Relaxed structures from a DFT study of Hf at the coincidence interface of Cu(111) with bcc Ta(110)

They can include metastable forms and reference structures, such as a clean host or a free molecule. Learned potentials proposed many of the starting structures, and made any amorphous part.

A periodic cell (Cu97HfTa40), relaxed in r2SCAN with the first 24 atoms held:
138
Lattice="7.5846 4.379 0 -2.5282 8.7579 0 0.9129 1.7468 23.9855" pbc="T T T"
Ta 0.338 3.872 20.048
Ta 3.619 4.77 20.002
Ta 6.896 5.652 20.015
Ta 4.634 7.392 20.05
Ta -0.975 8.268 20.037
Ta 0.043 10.903 19.997
Ta 3.338 11.817 20.033
Ta 1.357 6.507 20.109
Ta 2.33 9.189 20.098
Ta 5.619 10.016 20.083
Cu 1.108 2.26 22.237
Cu 2.27 4.449 22.222
Cu 5.094 4.63 22.236
Cu 1.385 11.192 22.22
Cu 3.554 6.615 22.31
Cu 6.22 6.824 22.319
Cu 0.084 9.008 22.298
Cu 5.026 13.202 22.303
Cu 4.904 8.844 22.408
Cu 3.815 10.988 22.425
Cu 6.289 11.154 22.401
Cu 7.389 9.021 22.455
Cu 1.112 6.769 22.619
Cu 2.482 8.844 22.604
Cu 2.825 2.068 0.331
Cu 0.269 2.022 0.401
Cu 4.085 4.226 0.389
Cu 6.608 4.212 0.384
Cu -0.951 8.65 0.37
Cu 2.824 10.79 0.407
Cu 5.373 10.817 0.447
Cu 1.536 4.185 0.491
Cu 2.821 6.355 0.543
Cu 5.329 6.395 0.498
Cu 1.546 8.629 0.499
Cu 4.095 8.569 0.498
Cu -1.01 4.218 0.589
Cu 0.265 6.439 0.603
Cu 1.591 1.307 2.45
Cu 0.301 3.462 2.545
Cu 2.858 3.481 2.473
Cu 5.38 3.477 2.465
Cu 4.094 5.644 2.542
Cu 6.641 5.659 2.484
Cu 2.799 7.843 2.542
Cu 4.09 10.028 2.492
Cu 1.569 10.062 2.498
Cu 5.378 12.246 2.471
Cu 1.549 5.644 2.582
Cu -0.992 5.66 2.603
Cu 5.332 7.83 2.583
Cu 0.285 7.873 2.57
Cu 0.345 0.542 4.519
Cu 1.623 2.746 4.524
Cu 4.133 2.739 4.547
Cu 5.389 4.914 4.534
Cu 4.125 11.45 4.507
Cu 0.293 4.899 4.638
Cu 2.843 4.913 4.601
Cu -0.967 7.098 4.632
Cu 1.546 7.087 4.627
Cu 4.052 7.098 4.592
Cu 6.633 7.098 4.578
Cu 0.314 9.305 4.584
Cu 2.828 9.277 4.576
Cu 5.341 9.264 4.642
Cu 0.394 2.009 6.539
Cu 4.143 12.865 6.514
Cu 4.148 4.191 6.617
Cu 5.33 6.377 6.572
Cu 2.873 10.693 6.589
Cu 0.37 10.755 6.609
Cu 1.597 4.178 6.656
Cu 0.3 6.331 6.715
Cu 2.813 6.343 6.709
Cu -0.948 8.545 6.67
Cu 1.575 8.509 6.654
Cu 4.077 8.514 6.715
Cu 6.633 8.509 6.713
Cu 5.372 10.683 6.693
Cu 1.638 9.894 8.64
Cu 2.854 12.083 8.589
Cu 2.881 3.468 8.661
Hf 6.681 5.603 8.657
Cu -0.832 10.024 8.666
Cu 5.413 12.079 8.734
Cu 0.407 3.472 8.756
Cu -0.913 5.569 8.813
Cu 1.591 5.618 8.847
Cu 4.076 5.632 8.752
Cu 0.338 7.754 8.759
Cu 5.37 7.859 8.804
Cu 4.104 9.953 8.797
Cu 2.854 7.76 8.865
Cu 1.594 11.356 10.55
Cu 5.443 4.652 10.723
Cu 0.272 9.289 10.705
Cu 1.726 2.745 10.817
Cu 5.451 13.576 10.833
Cu 0.34 4.77 10.944
Cu 3.05 4.932 10.93
Cu 6.805 6.961 10.898
Cu -0.985 7.103 10.852
Cu 5.443 9.288 10.94
Cu 4.039 11.306 10.872
Cu 1.485 6.953 10.991
Cu 4.335 7.08 10.963
Cu 2.713 9.123 10.971
Ta 0.916 1.766 13.14
Ta 5.24 5.344 13.143
Ta 0.726 8.739 13.146
Ta 1.723 11.412 13.076
Ta 1.907 4.379 13.18
Ta -0.318 6.149 13.19
Ta 2.951 7.007 13.204
Ta 6.231 7.955 13.22
Ta 3.971 9.643 13.194
Ta 4.974 12.269 13.152
Ta 3.593 4.806 15.436
Ta 6.888 5.701 15.429
Ta -0.954 8.313 15.434
Ta 0.068 10.936 15.399
Ta 3.336 11.832 15.422
Ta 0.315 3.942 15.47
Ta 1.325 6.568 15.489
Ta 4.595 7.438 15.485
Ta 2.331 9.198 15.473
Ta 5.609 10.073 15.479
Ta 0.955 1.722 17.727
Ta 1.961 4.358 17.749
Ta 5.242 5.229 17.732
Ta 1.699 11.358 17.723
Ta 4.995 12.236 17.747
Ta -0.315 6.099 17.804
Ta 2.961 6.991 17.795
Ta 6.254 7.855 17.776
Ta 0.694 8.729 17.773
Ta 3.973 9.617 17.794

A slab (Cu97HfTa40), relaxed in r2SCAN with the first 24 atoms held:
138
Lattice="7.5846 4.379 0 -2.5282 8.7579 0 0 0 34.55" pbc="T T F"
Ta 2.571 2.145 13.294
Ta 0.338 3.872 13.345
Ta 3.619 4.77 13.299
Ta 6.896 5.652 13.312
Ta 4.634 7.392 13.348
Ta -0.975 8.268 13.334
Ta 3.338 11.817 13.331
Ta 1.357 6.507 13.406
Ta 2.33 9.189 13.396
Ta 5.619 10.016 13.38
Cu 1.108 2.26 15.534
Cu 3.913 2.434 15.518
Cu 2.27 4.449 15.52
Cu 5.094 4.63 15.534
Cu 7.554 4.444 15.601
Cu 3.554 6.615 15.607
Cu 6.22 6.824 15.617
Cu 0.084 9.008 15.596
Cu -1.296 6.775 15.698
Cu 4.904 8.844 15.705
Cu 3.815 10.988 15.722
Cu -0.196 4.642 15.753
Cu 1.112 6.769 15.916
Cu 2.482 8.844 15.901
Ta 0.95 1.711 6.492
Ta 4.236 2.576 6.496
Ta 1.958 4.341 6.497
Ta 5.245 5.206 6.493
Ta -0.32 6.086 6.507
Ta 2.971 6.966 6.507
Ta 6.253 7.838 6.5
Ta 0.693 8.709 6.506
Ta 3.987 9.589 6.51
Ta 4.999 12.216 6.5
Ta 2.592 2.145 8.71
Ta 0.312 3.9 8.724
Ta 3.601 4.774 8.711
Ta 6.89 5.649 8.71
Ta 1.325 6.525 8.743
Ta 4.611 7.402 8.732
Ta -0.945 8.272 8.73
Ta 2.34 9.149 8.741
Ta 5.626 10.026 8.743
Ta 3.354 11.776 8.72
Ta 0.956 1.707 11.03
Ta 4.232 2.579 11.036
Ta 1.962 4.342 11.039
Ta 5.241 5.213 11.032
Ta -0.312 6.077 11.093
Ta 2.966 6.973 11.076
Ta 6.251 7.835 11.064
Ta 0.7 8.705 11.075
Ta 3.981 9.598 11.085
Ta 5.001 12.216 11.053
Cu 3.725 3.842 17.622
Cu -0.078 1.615 17.684
Cu 2.476 1.669 17.661
Cu 1.166 3.799 17.702
Cu 6.255 3.814 17.703
Cu 4.981 6.003 17.691
Cu -1.312 8.218 17.738
Cu 2.441 5.966 17.791
Cu 3.726 8.139 17.843
Cu 6.231 8.174 17.796
Cu 2.456 10.408 17.788
Cu 5 10.36 17.796
Cu -0.108 5.995 17.877
Cu 1.172 8.218 17.878
Cu 1.204 0.916 19.781
Cu -0.063 3.08 19.813
Cu 2.468 3.106 19.756
Cu 4.987 3.107 19.796
Cu 3.735 5.27 19.79
Cu 6.26 5.281 19.783
Cu 1.181 9.68 19.844
Cu 3.708 9.652 19.847
Cu 4.983 11.853 19.809
Cu -1.356 5.258 19.88
Cu 1.188 5.26 19.852
Cu 4.987 7.446 19.855
Cu -0.089 7.47 19.871
Cu 2.446 7.45 19.876
Cu 1.2 2.37 21.863
Cu 3.714 2.381 21.861
Cu -0.082 4.545 21.912
Cu 2.459 4.55 21.876
Cu 4.993 4.553 21.873
Cu 7.518 4.557 21.869
Cu -1.343 6.746 21.9
Cu 1.181 6.737 21.922
Cu 3.719 6.721 21.894
Cu 6.252 6.738 21.893
Cu -0.076 8.939 21.898
Cu 2.446 8.931 21.909
Cu 4.968 8.923 21.918
Cu 3.717 11.124 21.886
Cu -0.071 1.631 23.945
Cu 2.447 1.64 23.941
Cu 3.714 3.824 23.941
Cu 2.435 10.4 23.947
Cu 1.187 3.815 23.951
Cu 6.252 3.813 23.955
Cu -0.07 6.008 23.971
Cu 2.451 5.995 23.956
Cu 4.986 5.992 23.955
Cu -1.33 8.206 23.956
Cu 1.193 8.202 23.98
Cu 3.711 8.172 23.965
Cu 6.235 8.196 23.979
Cu 4.995 10.395 23.962
Cu 1.176 0.928 26.015
Cu -0.061 3.067 26.026
Cu 2.459 3.104 26.017
Cu 4.949 3.163 26.022
Cu 1.201 5.241 26.022
Cu -1.266 5.253 26.049
Cu 3.712 5.309 26.019
Cu 6.259 5.26 26.019
Cu 2.388 7.412 26.045
Cu 5.031 7.41 26.045
Cu -0.09 7.457 26.034
Cu 1.103 9.652 26.03
Cu 5.017 11.905 26.037
Hf 3.708 9.658 26.244
Cu 3.751 2.345 28.058
Cu 1.211 2.355 28.074
Cu -0.048 4.533 28.093
Cu 2.468 4.543 28.068
Cu 4.983 4.58 28.072
Cu 7.512 4.568 28.087
Cu -1.375 6.715 28.08
Cu 1.161 6.715 28.086
Cu 6.273 6.731 28.087
Cu 3.714 6.766 28.071
Cu -0.1 8.908 28.078
Cu 2.401 8.895 28.349
Cu 5.019 8.897 28.346
Cu 3.713 11.163 28.354

A slab (Cu97HfTa40), relaxed in r2SCAN with the first 24 atoms held:
138
Lattice="7.5846 4.379 0 -2.5282 8.7579 0 0 0 34.55" pbc="T T F"
Ta 2.571 2.145 13.294
Ta 0.338 3.872 13.345
Ta 3.619 4.77 13.299
Ta 6.896 5.652 13.312
Ta 4.634 7.392 13.348
Ta -0.975 8.268 13.334
Ta 3.338 11.817 13.331
Ta 1.357 6.507 13.406
Ta 2.33 9.189 13.396
Ta 5.619 10.016 13.38
Cu 1.108 2.26 15.534
Cu 3.913 2.434 15.518
Cu 2.27 4.449 15.52
Cu 5.094 4.63 15.534
Cu 7.554 4.444 15.601
Cu 3.554 6.615 15.607
Cu 6.22 6.824 15.617
Cu 0.084 9.008 15.596
Cu -1.296 6.775 15.698
Cu 4.904 8.844 15.705
Cu 3.815 10.988 15.722
Cu -0.196 4.642 15.753
Cu 1.112 6.769 15.916
Cu 2.482 8.844 15.901
Ta 0.951 1.71 6.492
Ta 4.236 2.574 6.497
Ta 1.958 4.34 6.497
Ta 5.246 5.205 6.493
Ta -0.32 6.084 6.508
Ta 2.972 6.965 6.508
Ta 6.253 7.836 6.501
Ta 0.694 8.708 6.506
Ta 3.988 9.588 6.51
Ta 5 12.215 6.501
Ta 2.593 2.143 8.71
Ta 0.312 3.899 8.724
Ta 3.602 4.773 8.711
Ta 6.89 5.648 8.71
Ta 1.326 6.524 8.743
Ta 4.611 7.401 8.733
Ta -0.944 8.272 8.731
Ta 2.341 9.148 8.742
Ta 5.627 10.026 8.743
Ta 3.355 11.775 8.721
Ta 0.956 1.706 11.029
Ta 4.232 2.579 11.037
Ta 1.962 4.341 11.039
Ta 5.241 5.212 11.033
Ta -0.311 6.075 11.094
Ta 2.966 6.973 11.076
Ta 6.252 7.835 11.064
Ta 0.701 8.704 11.075
Ta 3.981 9.597 11.086
Ta 5.003 12.217 11.054
Cu 3.724 3.845 17.623
Cu -0.077 1.616 17.682
Cu 2.477 1.671 17.659
Cu 1.169 3.799 17.704
Cu 6.257 3.813 17.702
Cu 4.981 6.001 17.692
Cu -1.31 8.22 17.736
Cu 2.441 5.965 17.791
Cu 3.727 8.139 17.84
Cu 6.231 8.173 17.793
Cu 2.458 10.407 17.785
Cu 5.002 10.358 17.795
Cu -0.106 5.995 17.876
Cu 1.17 8.216 17.882
Cu 1.205 0.918 19.778
Cu -0.062 3.081 19.811
Cu 2.471 3.104 19.763
Cu 4.985 3.109 19.789
Cu 3.731 5.274 19.799
Cu 6.26 5.282 19.779
Cu 4.987 7.446 19.85
Cu 1.182 9.681 19.841
Cu 3.709 9.651 19.845
Cu 4.984 11.851 19.803
Cu -1.354 5.256 19.879
Cu 1.189 5.26 19.853
Cu 2.444 7.45 19.874
Cu -0.094 7.467 19.878
Cu 1.204 2.371 21.867
Cu 3.721 2.378 21.873
Cu -0.076 4.546 21.914
Cu 2.462 4.553 21.882
Cu 4.99 4.56 21.865
Cu 7.519 4.559 21.855
Cu -1.353 6.738 21.911
Cu 1.179 6.735 21.92
Cu 3.718 6.735 21.9
Cu 6.257 6.74 21.886
Cu -0.081 8.941 21.893
Cu 2.444 8.933 21.905
Cu 4.969 8.922 21.914
Cu 3.713 11.128 21.874
Cu -0.067 1.635 23.938
Cu 2.455 1.637 23.95
Cu 3.72 3.826 23.946
Cu 6.248 3.827 23.929
Cu 4.986 6.011 23.949
Cu 2.448 10.399 23.949
Cu 1.193 3.823 23.958
Cu -0.083 6.009 23.978
Cu 2.452 6.008 23.959
Cu -1.345 8.199 23.95
Cu 1.182 8.202 23.965
Cu 3.71 8.196 23.962
Cu 6.242 8.198 23.966
Cu 4.969 10.387 23.959
Cu 1.184 0.892 26.002
Cu -0.076 3.104 26.038
Cu 2.448 3.093 26.012
Cu 4.977 3.099 26.007
Cu -1.339 5.277 26.049
Cu 1.178 5.28 26.047
Cu 3.725 5.287 26.007
Cu 6.251 5.278 25.994
Cu -0.082 7.472 26.025
Cu 2.456 7.472 26.012
Cu 4.981 7.472 26.019
Cu 1.182 9.665 26.022
Cu 3.7 9.662 26.007
Cu 4.967 11.847 25.998
Cu 1.23 2.304 28.064
Cu 3.717 2.353 28.07
Cu 2.525 4.544 28.072
Cu 4.994 4.524 28.058
Cu 7.498 4.579 28.059
Cu 3.71 6.738 28.079
Cu 6.191 6.688 28.064
Cu -1.385 6.808 28.072
Cu 1.227 6.798 28.076
Cu -0.072 8.91 28.08
Cu 4.896 8.931 28.075
Cu 2.434 8.96 28.069
Cu 3.712 11.132 28.058
Hf -0.082 4.551 28.394

A slab (Cu98HfTa40), relaxed in r2SCAN with the first 24 atoms held:
139
Lattice="7.5846 4.379 0 -2.5282 8.7579 0 0 0 34.55" pbc="T T F"
Ta 2.571 2.145 13.294
Ta 0.338 3.872 13.345
Ta 3.619 4.77 13.299
Ta 6.896 5.652 13.312
Ta 4.634 7.392 13.348
Ta -0.975 8.268 13.334
Ta 3.338 11.817 13.331
Ta 1.357 6.507 13.406
Ta 2.33 9.189 13.396
Ta 5.619 10.016 13.38
Cu 1.108 2.26 15.534
Cu 3.913 2.434 15.518
Cu 2.27 4.449 15.52
Cu 5.094 4.63 15.534
Cu 7.554 4.444 15.601
Cu 3.554 6.615 15.607
Cu 6.22 6.824 15.617
Cu 0.084 9.008 15.596
Cu -1.296 6.775 15.698
Cu 4.904 8.844 15.705
Cu 3.815 10.988 15.722
Cu -0.196 4.642 15.753
Cu 1.112 6.769 15.916
Cu 2.482 8.844 15.901
Hf 1.325 6.525 4.486
Ta 0.912 1.697 6.443
Ta 4.274 2.589 6.445
Ta 1.959 4.332 6.441
Ta 0.696 8.717 6.449
Ta 5.259 5.184 6.456
Ta 6.26 7.8 6.46
Ta 3.983 9.625 6.468
Ta 4.982 12.238 6.462
Ta -0.365 6.067 6.557
Ta 3.016 6.985 6.555
Ta 2.593 2.144 8.657
Ta 0.317 3.883 8.718
Ta 3.605 4.757 8.707
Ta 6.878 5.646 8.704
Ta 4.614 7.404 8.742
Ta -0.948 8.29 8.726
Ta 2.337 9.166 8.735
Ta 3.366 11.779 8.712
Ta 1.326 6.526 8.792
Ta 5.625 10.025 8.752
Ta 0.958 1.704 11.015
Ta 4.229 2.579 11.021
Ta 1.962 4.341 11.041
Ta 5.24 5.21 11.029
Ta -0.313 6.077 11.091
Ta 2.968 6.972 11.075
Ta 6.254 7.832 11.063
Ta 0.702 8.704 11.076
Ta 3.981 9.6 11.085
Ta 5.001 12.219 11.051
Cu 3.726 3.844 17.624
Cu -0.076 1.615 17.683
Cu 2.477 1.67 17.659
Cu 1.169 3.798 17.703
Cu 6.256 3.813 17.702
Cu 4.982 6.001 17.691
Cu -1.309 8.219 17.736
Cu 2.443 5.965 17.79
Cu 3.728 8.139 17.841
Cu 6.231 8.173 17.793
Cu 2.457 10.407 17.786
Cu 5.001 10.359 17.796
Cu -0.106 5.995 17.875
Cu 1.172 8.217 17.881
Cu 1.207 0.915 19.778
Cu -0.06 3.079 19.808
Cu 2.474 3.102 19.762
Cu 4.988 3.108 19.793
Cu 3.736 5.273 19.797
Cu 6.262 5.281 19.781
Cu 1.183 9.68 19.843
Cu 3.71 9.65 19.846
Cu 4.984 11.851 19.805
Cu -1.353 5.257 19.876
Cu 1.192 5.259 19.85
Cu 2.447 7.449 19.873
Cu 4.989 7.444 19.851
Cu -0.092 7.467 19.876
Cu 1.206 2.369 21.861
Cu 3.725 2.378 21.874
Cu -0.074 4.544 21.906
Cu 2.466 4.551 21.878
Cu 4.996 4.56 21.868
Cu 7.522 4.559 21.862
Cu -1.35 6.739 21.907
Cu 1.182 6.734 21.917
Cu 3.72 6.733 21.902
Cu 6.259 6.739 21.886
Cu -0.077 8.939 21.895
Cu 2.447 8.931 21.906
Cu 4.972 8.922 21.912
Cu 3.718 11.126 21.88
Cu -0.062 1.63 23.939
Cu 2.462 1.635 23.946
Cu 1.198 3.817 23.949
Cu 3.728 3.823 23.945
Cu 6.255 3.822 23.94
Cu -0.079 6.003 23.968
Cu 2.456 6.003 23.96
Cu 4.99 6.006 23.953
Cu -1.337 8.199 23.954
Cu 1.187 8.196 23.965
Cu 3.714 8.192 23.966
Cu 6.247 8.193 23.962
Cu 2.456 10.39 23.952
Cu 4.977 10.384 23.962
Cu 1.194 0.904 26.007
Cu -0.071 3.091 26.009
Cu 2.46 3.094 26.008
Cu 4.987 3.094 26.007
Cu -1.342 5.278 26.021
Cu 1.189 5.279 26.016
Cu 3.721 5.282 26.012
Cu 6.253 5.282 26.005
Cu -0.077 7.469 26.02
Cu 2.451 7.468 26.02
Cu 4.981 7.469 26.018
Cu 1.191 9.661 26.013
Cu 3.715 9.658 26.017
Cu 4.982 11.85 26.012
Cu 1.193 2.366 28.049
Cu 4.985 4.555 28.049
Cu 7.513 4.555 28.05
Cu 3.72 2.366 28.051
Cu -0.075 4.553 28.057
Cu 2.456 4.554 28.053
Cu -1.339 6.743 28.059
Cu 1.188 6.742 28.061
Cu 3.718 6.743 28.058
Cu 6.248 6.744 28.052
Cu -0.074 8.934 28.056
Cu 2.453 8.933 28.059
Cu 4.98 8.932 28.06
Cu 3.718 11.123 28.054
